Relaxed structures from a DFT study of gaseous FeMe2; name: dimethyliron

They can include metastable forms and fragments. An ion may have rearranged or come apart. Learned potentials proposed many of the starting structures.

The neutral form of FeMe2 (2 C, 1 Fe and 6 H atoms, quintet), relaxed in ωB97X-D3(BJ):
9
pbc="F F F"
Fe -0.074 0.053 -0.083
C -0.159 1.649 1.175
H -0.538 1.363 2.164
H -0.812 2.446 0.801
H 0.831 2.095 1.33
C 0.152 -1.644 -1.183
H -0.364 -1.592 -2.149
H -0.243 -2.522 -0.658
H 1.208 -1.848 -1.397

The cation of FeMe2 (2 C, 1 Fe and 6 H atoms, charge +1, quartet), relaxed in ωB97X-D3(BJ):
9
pbc="F F F"
Fe 1.11 -0.728 -0.166
C -0.486 -0.859 0.897
H -0.041 -1.577 1.611
H -1.256 -1.322 0.279
H -0.838 0.033 1.404
C 0.407 0.91 -0.886
H 0.647 1.709 -0.184
H -0.632 0.926 -1.198
H 1.088 0.907 -1.756

The anion of FeMe2 (2 C, 1 Fe and 6 H atoms, charge -1, quartet), relaxed in ωB97X-D3(BJ):
9
pbc="F F F"
Fe -0.005 -0.012 0.016
C -0.17 1.677 1.185
H -0.716 1.478 2.12
H -0.708 2.483 0.662
H 0.816 2.077 1.467
C 0.17 -1.678 -1.184
H -0.647 -1.739 -1.92
H 0.146 -2.61 -0.598
H 1.114 -1.676 -1.749
